Relaxed surfaces of AlMn2Co3 (P-3m1)

Miller indices refer to the conventional cell with roughly a = 4.0 Å, c = 4.9 Å. A slab's termination, or an adsorbate's site, needn't be the most stable one. Unless it was free, the lattice is the bulk crystal's, which may come from another functional.

A (01-12) slab (6 Al, 18 Co and 12 Mn atoms, net moment 57.9 μB), relaxed in r2SCAN:
36
Lattice="4.0051 0 0 0 8.4997 0 0 0 24.3622" pbc="T T F"
Co 2.003 1.37 7.084
Co 2.003 4.236 7.095
Co 2.003 7.11 7.115
Mn 0 2.773 7.232
Mn 0 5.697 7.196
Al 0 8.496 7.239
Mn 2.003 0.004 9.14
Co 0 4.247 9.138
Co 0 1.39 9.217
Al 2.003 2.82 9.167
Mn 2.003 5.644 9.158
Co 0 7.085 9.186
Co 2.003 7.1 11.138
Co 2.003 1.405 11.171
Mn 0 2.843 11.169
Co 2.003 4.222 11.201
Al 0 5.656 11.181
Mn 0 8.474 11.218
Mn 2.003 5.68 13.145
Co 0 1.433 13.161
Mn 2.003 2.811 13.193
Co 0 4.25 13.191
Co 0 7.055 13.224
Al 2.003 8.498 13.181
Co 2.003 4.264 15.145
Mn 0 0.01 15.204
Co 2.003 1.407 15.224
Al 0 2.835 15.195
Mn 0 5.651 15.223
Co 2.003 7.07 15.176
Mn 2.003 2.882 17.131
Al 2.003 5.658 17.123
Co 0 7.044 17.247
Mn 2.003 8.457 17.166
Co 0 1.419 17.267
Co 0 4.284 17.278

A (10-11) slab (4 Al, 12 Co and 8 Mn atoms, net moment 39.5 μB), relaxed in r2SCAN with the first 12 atoms held:
24
Lattice="4.0051 0 0 2.0026 6.0127 0 0 0 24.2338" pbc="T T F"
Mn 4.005 0.029 10.005
Al 2.003 2.011 9.989
Mn 4.005 3.993 9.973
Co 4.005 2.043 11.427
Co 2.003 4.017 11.406
Co 4.005 5.991 11.384
Al 4.005 0.01 12.822
Mn 2.003 1.992 12.806
Mn 4.005 4.041 12.838
Co 4.005 2.016 14.239
Co 2.003 3.99 14.218
Co 2.003 0.042 14.261
Mn 2.003 2.041 7.125
Mn 2.003 5.978 7.109
Al 4.005 4.011 7.239
Co 2.003 0.004 8.528
Co 4.005 1.983 8.506
Co 2.003 4.033 8.562
Mn 2.003 5.988 15.647
Mn 2.003 2.053 15.664
Al 4.005 4.022 15.653
Co 2.003 0.164 17.184
Co 4.005 1.84 17.194
Co 2.003 4.034 17.247

A (10-12) slab (6 Al, 18 Co and 12 Mn atoms, net moment 62.1 μB), relaxed in r2SCAN:
36
Lattice="4.0051 0 0 0 8.4997 0 0 0 25.5923" pbc="T T F"
Mn 2.003 1.118 6.957
Co 0 6.079 7.071
Co 2.003 7.226 7.704
Al 0 2.84 7.807
Co 0 0.303 8.181
Mn 2.003 4.792 8.312
Co 2.003 2.401 9.036
Mn 0 6.641 9.292
Co 0 4.277 9.719
Al 2.003 0.046 9.801
Mn 0 1.882 10.4
Co 2.003 6.142 10.433
Mn 2.003 3.805 11.106
Co 0 8.075 11.17
Co 2.003 1.43 11.77
Al 0 5.664 11.829
Co 0 3.297 12.416
Mn 2.003 7.548 12.448
Mn 0 0.973 13.144
Co 2.003 5.224 13.176
Al 2.003 2.857 13.763
Co 0 7.091 13.823
Co 2.003 0.446 14.422
Mn 0 4.717 14.486
Co 0 2.379 15.159
Mn 2.003 6.64 15.192
Al 0 8.475 15.792
Co 2.003 4.244 15.873
Mn 2.003 1.88 16.3
Co 0 6.12 16.557
Mn 0 3.729 17.281
Co 2.003 8.218 17.412
Al 2.003 5.681 17.785
Co 0 1.295 17.888
Co 2.003 2.442 18.522
Mn 0 7.403 18.635
